Relaxed structures: Hg0.6875Cd0.3125Te/Zn0.5Cd0.5Te on CdTe(001)

Each layer is strained to the substrate's lattice, and an alloy is one quasirandom cell.

A superlattice of the two layers (Cd18Hg18Te48Zn12), relaxed in r2SCAN:
96
Lattice="9.232 0 0 0 9.232 0 0 0 37.6591" pbc="T T T"
Hg 4.601 4.59 0.815
Hg 0.008 0.025 0.864
Cd 4.599 0.024 0.857
Hg 0.008 4.587 0.852
Te 2.311 0.017 2.506
Te 6.916 0.001 2.472
Te 2.315 4.598 2.489
Te 6.911 4.612 2.456
Hg 2.312 2.312 4.148
Hg 6.92 2.31 4.113
Hg 2.312 6.919 4.107
Hg 6.919 6.919 4.104
Te 9.23 6.923 5.741
Te 4.626 2.31 5.77
Te 9.222 2.31 5.759
Te 4.618 6.919 5.753
Cd 4.621 4.619 7.391
Hg 9.231 4.621 7.387
Hg 4.62 9.226 7.393
Hg 9.23 9.228 7.387
Te 6.926 0 9.039
Te 2.314 4.62 9.02
Te 6.92 4.618 9.028
Te 2.309 9.228 9.029
Hg 2.316 2.311 10.662
Cd 6.921 2.315 10.659
Cd 2.315 6.918 10.662
Cd 6.919 6.92 10.659
Te 4.625 2.317 12.31
Te 9.23 2.315 12.286
Te 0 6.92 12.273
Te 4.619 6.919 12.298
Hg -0.001 4.622 13.927
Cd 4.62 9.229 13.923
Hg 9.23 9.23 13.909
Hg 4.622 4.622 13.969
Te 2.306 9.218 15.535
Te 2.29 4.635 15.582
Te 6.948 4.626 15.599
Te 6.928 9.226 15.551
Hg 2.279 2.293 17.162
Hg 6.963 2.292 17.2
Hg 2.276 6.945 17.226
Hg 6.962 6.945 17.23
Te 4.603 2.312 18.774
Te 4.617 6.922 18.827
Te 0.025 2.204 18.868
Te 0.005 7.035 18.923
Zn 0.027 0.028 20.397
Cd 4.587 0.021 20.412
Cd 0.03 4.599 20.394
Cd 4.587 4.596 20.419
Te 7.041 0.099 21.868
Te 2.19 0 21.954
Te 6.93 4.52 21.995
Te 2.302 4.621 22.08
Zn 2.271 2.275 23.408
Zn 6.966 2.273 23.401
Zn 2.269 6.96 23.42
Cd 6.972 6.964 23.437
Te 4.616 2.194 24.737
Te 0.003 2.307 24.858
Te 4.502 7.03 24.858
Te 0.123 6.921 24.98
Zn 0.035 0.036 26.3
Zn 4.578 0.035 26.281
Zn 0.035 4.575 26.32
Cd 4.574 4.572 26.304
Te 6.921 0 27.616
Te 2.308 0.114 27.735
Te 7.033 4.618 27.744
Te 2.192 4.507 27.863
Zn 2.272 2.266 29.298
Cd 6.971 2.262 29.31
Cd 2.266 6.972 29.303
Cd 6.97 6.973 29.31
Te 4.504 2.302 30.733
Te 0.122 2.178 30.866
Te 4.615 6.924 30.866
Te 0.004 7.041 30.999
Cd 4.567 0.044 32.426
Cd 0.044 4.566 32.409
Cd 4.561 4.565 32.416
Zn 0.041 0.037 32.452
Te 7.017 0.123 33.88
Te 2.208 0.008 34.018
Te 6.92 4.492 33.963
Te 2.3 4.61 34.104
Zn 6.936 2.282 35.424
Zn 2.286 6.948 35.438
Cd 6.931 6.947 35.392
Zn 2.288 2.286 35.46
Te 4.62 2.281 36.808
Te 9.219 2.302 36.844
Te 0.089 6.927 36.917
Te 4.513 6.946 36.882
